Relaxed structures from a DFT study of an O vacancy holding one H in amorphous In2O3

They can include metastable forms and reference structures, such as a clean host or a free molecule. Learned potentials proposed many of the starting structures, and made any amorphous part.

A periodic cell (HIn72O107, charge +1), relaxed in HSE06:
180
Lattice="13.5936 0 0 0 13.5936 0 0 0 13.5936" pbc="T T T"
O 3.429 11.604 0.132
In 10.756 8.941 0.201
O 0.083 12.341 0.182
O 3.624 2.87 0.251
In 11.658 12.992 0.398
In 7.237 10.199 0.587
O 8.369 11.834 0.623
O 12.761 4.704 0.669
O 1.143 6.746 0.699
In 5.696 7.276 0.713
O 4.001 8.555 0.725
In 7.98 4.784 0.938
O 12.094 1.498 1.005
O 9.706 0.316 1.078
O 11.868 7.239 1.115
O 5.554 0.543 1.153
In 4.699 4.411 1.204
O 13.568 9.696 1.51
In 2.314 9.835 1.516
O 2.455 0.232 1.622
In 1.087 4.761 1.633
In 10.949 5.386 1.552
In 0.418 0.98 1.755
O 7.015 8.518 1.785
In 4.277 12.475 1.833
In 10.179 2.092 2.04
O 8.242 2.911 2.014
O 6.248 5.625 2.023
O 1.277 2.816 2.07
O 9.158 6.261 2.111
O 5.826 10.961 2.134
O 3.063 5.205 2.189
O 10.304 9.553 2.152
In 13.579 7.678 2.307
In 3.224 2.035 2.374
In 6.673 1.661 2.538
In 9.265 12.194 2.472
O 11.449 12.258 2.485
O 5.053 2.921 2.811
O 11.05 3.807 2.894
In 8.899 8.138 2.914
In 12.146 10.325 2.867
O 2.952 11.116 2.948
O 1.902 8.368 3.16
O 7.829 0.077 3.332
O 0.537 5.903 3.365
In 5.817 9.172 3.482
O 8.138 10.701 3.61
O 13.449 0.67 3.724
In 2.894 6.564 3.716
O 4.753 7.387 3.823
O 4.75 13.178 3.789
In 6.52 12.093 3.94
O 10.453 1.391 4.147
In 6.381 6.005 4.06
O 12.754 8.614 4.08
O 2.722 2.246 4.392
O 7.335 7.898 4.358
In 11.837 13.259 4.512
In 11.335 3.193 4.808
O 9.914 8.484 4.823
O 12.974 11.281 4.799
In 3.54 11.795 4.849
O 9.947 12.287 4.765
In 1.09 9.002 5
O 5.392 10.532 4.988
O 8.177 5.466 5.101
In 8.801 0.474 5.239
In 0.989 1.581 5.199
O 13.327 3.34 5.332
O 2.679 5.06 5.296
In 0.564 5.224 5.311
O 5.6 4.602 5.399
In 9.242 10.428 5.4
H 12.484 10.719 5.421
In 4.044 3.283 5.531
O 7.372 1.978 5.6
O 1.968 13.152 5.561
O 1.804 7.324 6.042
In 11.59 8.116 6.009
O 2.242 10.421 5.971
O 7.145 12.661 5.992
In 8.488 7.294 6.119
In 7.42 3.958 6.208
O 4.513 1.5 6.523
O 10.457 3.794 6.534
O 12.835 6.317 6.482
In 0.757 11.814 6.557
O 13.236 9.311 6.683
O 7.88 9.482 6.715
In 6.306 0.757 6.982
In 6.237 10.928 6.972
O 4.367 12.082 6.985
In 3.127 5.899 7.229
O 10.302 6.969 7.209
O 10.547 10.078 7.157
In 3.041 0.246 7.32
O 9.383 0.623 7.274
O 1.285 1.52 7.279
In 11.455 13.477 7.436
O 3.768 3.983 7.573
In 11.486 5.232 7.748
O 7.425 6.709 7.818
In 0.555 7.705 7.787
In 3.263 10.431 7.965
O 12.946 11.929 8.035
In 9.748 2.63 8.183
O 7.766 3.578 8.203
O 5.156 9.615 8.187
O 2.032 12.157 8.391
O 11.691 1.726 8.454
In 8.92 9.742 8.538
O 4.176 6.934 8.615
O 1.596 6.158 8.745
In 12.119 10.113 8.658
O 7.588 11.432 8.683
In 0.172 2.293 8.807
O 13.127 4.261 8.784
O 1.885 9.113 8.764
In 5.996 7.805 8.878
O 6.797 0.741 8.97
O 12.514 8.088 9.016
O 3.77 0.911 9.143
O 10.174 4.531 9.239
In 8.6 13.236 9.177
In 3.87 2.953 9.285
In 8.217 5.447 9.3
O 10.657 12.692 9.362
In 2.684 7.622 9.949
In 0.504 12.424 9.892
O 9.263 1.551 9.995
O 7.506 8.992 9.965
O 10.428 9.669 10.012
O 1.97 3.167 10.149
O 13.424 0.751 10.215
In 7.281 2.311 10.353
In 0.636 5.009 10.393
O 6.599 6.464 10.437
In 11.313 1.054 10.531
In 11.322 7.672 10.61
In 3.764 13.109 10.566
In 6.79 10.87 10.683
O 12.827 10.982 10.732
O 4.787 11.387 10.738
O 5.316 3.243 10.767
O 9.517 6.672 10.821
O 8.052 4.157 11.046
In 10.659 11.446 11.201
O 8.469 12.067 11.185
O 12.175 5.776 11.263
O 2.01 12.26 11.287
O 3.864 8.307 11.438
In 10.242 4.546 11.46
O 1.418 6.722 11.459
O 11.481 2.837 11.61
In 7.926 7.749 11.695
In 6.085 4.992 11.849
O 3.611 0.861 12.143
O 7.093 1.058 12.094
O 10.695 13.4 12.14
In 2.271 2.616 12.239
O 12.278 8.435 12.345
O 0.836 4.136 12.368
In 4.03 10.128 12.387
O 6.182 9.813 12.465
In 13.467 10.35 12.8
In 13.177 6.505 12.93
In 8.574 13.434 12.879
In 5.353 1.747 13.05
In 2.779 7.307 13.026
O 0.831 1.397 13.143
In 12.842 2.901 13.12
O 7.203 6.387 13.13
O 8.857 8.997 13.051
O 1.786 9.49 13.071
O 4.44 5.897 13.166
O 11.358 10.914 13.176
In 1.972 13.121 13.186
O 6.302 3.672 13.53
O 9.851 4.526 13.552

A periodic cell (HIn72O107, charge +1), relaxed in r2SCAN:
180
Lattice="13.5936 0 0 0 13.5936 0 0 0 13.5936" pbc="T T T"
O 9.857 4.349 0.024
O 0.108 12.296 0.126
In 10.818 8.888 0.195
O 3.476 11.559 0.191
O 3.645 2.862 0.28
In 11.706 12.992 0.329
In 7.302 10.146 0.548
O 8.289 11.88 0.487
O 12.776 4.62 0.652
O 1.155 6.712 0.664
In 5.747 7.274 0.682
O 4.027 8.532 0.743
O 9.68 0.402 0.972
O 12.128 1.467 0.971
In 7.983 4.753 1.005
O 11.913 7.184 1.062
In 4.733 4.413 1.232
O 5.459 0.681 1.412
In 10.984 5.355 1.545
O 13.585 9.687 1.521
In 2.321 9.845 1.514
In 1.125 4.699 1.576
O 2.467 0.163 1.665
In 0.484 1.059 1.722
O 7.054 8.515 1.808
In 4.351 12.447 1.895
In 10.151 2.158 1.974
O 3.078 5.304 2.063
O 6.27 5.663 2.055
O 9.202 6.269 2.107
O 10.373 9.471 2.145
O 1.4 2.814 2.249
O 8.188 2.931 2.185
O 5.982 10.979 2.193
In 0.032 7.643 2.256
In 9.187 12.312 2.266
In 3.356 1.941 2.385
O 11.317 12.186 2.359
O 5.027 3.068 2.929
O 11.063 3.801 2.91
In 6.622 1.727 2.958
In 8.956 8.143 2.963
In 12.172 10.275 2.963
O 3.108 11.024 2.991
O 1.956 8.342 3.105
O 0.561 5.863 3.322
O 7.945 0.073 3.371
In 5.751 9.145 3.463
O 13.491 0.706 3.682
In 2.913 6.517 3.695
O 8.477 10.942 3.726
O 4.764 7.364 3.931
O 4.847 13.171 3.886
O 10.571 1.291 4.035
In 6.633 12.059 4.008
In 6.44 6.023 4.113
O 12.855 8.513 4.088
In 11.877 13.179 4.135
O 7.377 7.971 4.374
O 2.937 2.017 4.458
O 12.938 11.401 4.618
In 11.282 3.159 4.83
O 10.009 8.63 4.879
In 1.189 8.979 4.948
In 3.564 11.815 4.896
O 5.436 10.508 5.01
In 1.075 1.589 5.12
O 8.244 5.516 5.141
O 2.686 4.991 5.224
In 8.797 0.664 5.265
O 6.854 1.756 5.297
O 13.338 3.267 5.256
In 0.566 5.143 5.261
H 9.085 2.719 5.438
O 5.703 4.564 5.415
In 9.429 10.597 5.546
O 10.352 12.588 5.499
In 4.13 3.258 5.556
O 1.902 13.078 5.563
In 11.727 8.058 5.901
In 7.552 3.748 6.007
O 1.87 7.322 6.02
O 2.313 10.381 5.968
O 7.262 12.554 6.026
In 8.541 7.357 6.149
In 0.575 11.627 6.371
O 12.915 6.308 6.474
O 10.729 3.836 6.651
O 13.273 9.363 6.708
O 7.993 9.496 6.735
In 6.057 0.488 6.907
O 4.377 1.624 6.956
In 6.28 10.842 6.976
O 4.466 12.22 7.003
O 1.203 1.519 7.213
In 3.136 5.933 7.167
O 10.393 7.089 7.227
In 2.865 0.178 7.374
O 9.163 0.643 7.351
O 10.495 10.532 7.409
O 3.78 4.064 7.531
In 10.996 13.02 7.518
In 11.547 5.327 7.842
In 0.591 7.707 7.776
O 7.496 6.795 7.864
O 12.841 12.057 7.917
In 3.236 10.406 7.988
In 9.782 2.618 8.142
O 7.786 3.528 8.101
O 5.13 9.606 8.185
O 11.604 1.426 8.265
O 1.909 12.024 8.293
O 4.169 6.96 8.587
In 8.914 9.745 8.62
In 13.585 2.199 8.683
O 1.596 6.128 8.714
In 12.181 10.105 8.695
O 7.495 11.392 8.734
O 13.107 4.192 8.816
O 1.861 9.096 8.819
In 5.987 7.786 8.913
O 6.568 0.695 8.957
O 12.528 8.044 9.006
In 3.886 2.818 9.103
O 10.169 4.509 9.246
O 3.303 0.832 9.302
In 8.192 5.391 9.251
In 8.384 13.242 9.256
O 10.458 12.625 9.491
In 0.525 12.468 9.85
O 9.184 1.535 9.999
In 2.689 7.572 9.958
O 7.492 8.959 10.004
O 10.434 9.575 10.072
O 13.376 0.771 10.231
O 2.08 3.217 10.155
In 7.185 2.322 10.252
In 0.735 4.921 10.356
O 6.595 6.424 10.437
In 11.242 0.969 10.466
In 11.331 7.614 10.612
O 12.822 10.994 10.637
In 3.829 13.071 10.647
O 5.27 3.222 10.678
In 6.733 10.802 10.726
O 4.726 11.277 10.741
O 9.524 6.607 10.857
O 8.025 4.12 11.019
O 12.164 5.702 11.247
In 10.563 11.354 11.249
O 8.381 12.036 11.211
O 2.003 12.223 11.294
O 3.909 8.223 11.442
O 11.451 2.767 11.544
In 10.204 4.492 11.471
O 1.436 6.667 11.454
In 7.941 7.7 11.703
In 6.077 4.94 11.835
O 7.015 1.038 12.035
O 10.677 13.355 12.119
In 2.374 2.603 12.181
O 3.686 0.781 12.255
O 12.346 8.415 12.314
O 0.882 4.111 12.389
In 3.992 10.049 12.415
O 6.163 9.697 12.493
In 13.497 10.327 12.743
In 8.57 13.514 12.787
In 13.217 6.433 12.876
In 12.858 2.853 13.021
In 2.818 7.225 13.041
O 8.905 9.01 13.018
O 1.823 9.466 13.046
O 4.492 5.861 13.145
O 7.257 6.335 13.142
O 0.907 1.404 13.151
In 5.405 1.722 13.178
O 11.38 10.882 13.157
In 2.017 13.09 13.208
O 6.333 3.655 13.548

A periodic cell (HIn72O107, charge +1), relaxed in HSE06:
180
Lattice="13.5936 0 0 0 13.5936 0 0 0 13.5936" pbc="T T T"
O 0.094 12.295 0.122
In 10.819 8.881 0.203
O 3.474 11.589 0.181
O 3.668 2.863 0.3
In 11.695 12.974 0.336
O 8.327 11.844 0.505
In 7.308 10.135 0.563
O 12.782 4.612 0.662
O 1.157 6.702 0.662
In 5.743 7.275 0.697
O 4.015 8.524 0.742
O 9.68 0.384 0.99
O 12.125 1.446 0.969
In 7.989 4.759 0.989
O 11.921 7.17 1.061
In 4.74 4.42 1.234
O 5.532 0.626 1.378
In 10.984 5.347 1.529
In 2.308 9.83 1.532
In 1.108 4.718 1.615
O 13.58 9.678 1.555
O 2.468 0.19 1.658
In 0.475 1.052 1.721
O 7.057 8.509 1.813
In 4.358 12.441 1.887
In 10.158 2.136 1.982
O 8.206 2.918 2.139
O 3.077 5.269 2.104
O 6.279 5.657 2.054
O 9.211 6.251 2.12
O 1.378 2.815 2.183
O 10.383 9.43 2.161
O 5.996 10.977 2.208
In 0.03 7.636 2.254
In 9.175 12.307 2.289
In 3.323 1.971 2.38
O 11.301 12.162 2.363
In 6.646 1.719 2.903
O 5.042 3.02 2.875
O 11.054 3.79 2.895
In 8.968 8.111 2.971
In 12.165 10.257 2.98
O 3.095 11.031 2.968
O 1.948 8.321 3.128
O 0.55 5.864 3.339
O 7.941 0.072 3.383
In 5.79 9.155 3.477
O 13.493 0.688 3.68
In 2.94 6.523 3.699
O 8.467 10.973 3.761
O 4.785 7.375 3.9
O 4.817 13.142 3.869
O 10.594 1.288 4.023
In 6.611 12.076 4.031
In 6.441 6.037 4.107
O 12.847 8.487 4.088
In 11.875 13.165 4.12
O 2.882 2.12 4.425
O 7.395 7.978 4.375
O 12.914 11.397 4.621
In 11.312 3.156 4.807
O 10.011 8.638 4.903
In 3.547 11.787 4.884
In 1.159 8.932 4.972
O 5.435 10.502 5.006
In 1.083 1.556 5.12
O 8.229 5.552 5.14
In 8.831 0.683 5.24
O 13.362 3.254 5.237
O 6.928 1.79 5.275
O 2.701 5.031 5.252
In 0.588 5.124 5.262
H 9.135 2.753 5.413
O 5.711 4.541 5.367
O 10.343 12.596 5.487
In 4.132 3.254 5.558
In 9.415 10.59 5.56
O 1.907 13.077 5.556
In 11.732 7.995 5.878
O 2.242 10.377 5.94
In 7.577 3.775 5.968
O 1.877 7.332 6.079
O 7.18 12.571 6.052
In 8.543 7.374 6.164
In 0.564 11.649 6.356
O 12.939 6.268 6.483
O 10.799 3.782 6.65
O 13.223 9.317 6.708
O 4.4 1.537 6.806
O 7.982 9.52 6.76
In 6.173 0.606 6.923
In 6.231 10.854 6.992
O 4.353 12.086 7.005
O 1.202 1.489 7.207
In 3.127 5.903 7.212
O 10.411 7.021 7.175
O 9.112 0.632 7.332
In 2.896 0.158 7.366
O 10.438 10.601 7.439
O 3.779 4.013 7.533
In 10.942 12.979 7.516
In 11.566 5.287 7.833
In 0.579 7.705 7.798
O 7.516 6.824 7.882
In 3.207 10.405 7.948
O 12.808 12.038 7.882
O 7.82 3.574 8.045
In 9.755 2.612 8.11
O 11.54 1.387 8.218
O 5.106 9.571 8.175
O 1.873 12.041 8.294
In 13.47 2.156 8.562
O 4.183 6.899 8.632
In 8.865 9.8 8.65
O 1.589 6.125 8.729
In 12.148 10.102 8.668
O 13.136 4.15 8.834
O 1.883 9.074 8.806
O 7.445 11.422 8.759
In 5.985 7.784 8.914
O 6.61 0.766 8.966
O 12.516 8.065 9.016
O 3.452 0.851 9.243
In 3.94 2.857 9.166
O 10.185 4.501 9.228
In 8.215 5.4 9.241
In 8.37 13.251 9.279
O 10.434 12.646 9.505
In 0.488 12.474 9.83
O 9.194 1.547 9.977
In 2.698 7.569 9.962
O 7.465 8.985 10.03
O 10.414 9.594 10.062
O 13.331 0.78 10.155
In 7.233 2.332 10.322
O 2.256 3.312 10.278
In 0.79 4.88 10.353
O 6.616 6.431 10.436
In 11.22 0.977 10.474
In 11.339 7.632 10.623
O 12.806 10.998 10.618
O 5.353 3.259 10.675
In 3.791 13.101 10.656
O 9.533 6.63 10.819
In 6.707 10.822 10.755
O 4.718 11.329 10.79
O 8.064 4.147 11.01
In 10.575 11.361 11.239
O 8.37 12.041 11.219
O 12.142 5.722 11.26
O 1.961 12.308 11.28
In 10.228 4.509 11.454
O 1.456 6.646 11.458
O 3.869 8.258 11.459
O 11.426 2.755 11.572
In 7.963 7.694 11.692
In 6.096 4.963 11.838
O 7.057 1.056 12.078
O 10.673 13.346 12.127
In 2.374 2.625 12.249
O 3.698 0.81 12.256
O 12.346 8.413 12.328
O 0.828 4.091 12.361
In 3.995 10.067 12.44
O 6.149 9.746 12.524
In 13.485 10.329 12.751
In 8.572 13.481 12.816
In 13.227 6.409 12.87
In 12.846 2.846 13.029
In 2.819 7.231 13.04
O 8.908 8.978 13.037
O 0.9 1.403 13.149
O 7.245 6.358 13.14
O 1.805 9.499 13.076
O 11.378 10.87 13.147
In 5.418 1.716 13.196
O 4.493 5.873 13.164
In 2.006 13.095 13.215
O 6.332 3.669 13.538
O 9.85 4.412 13.587
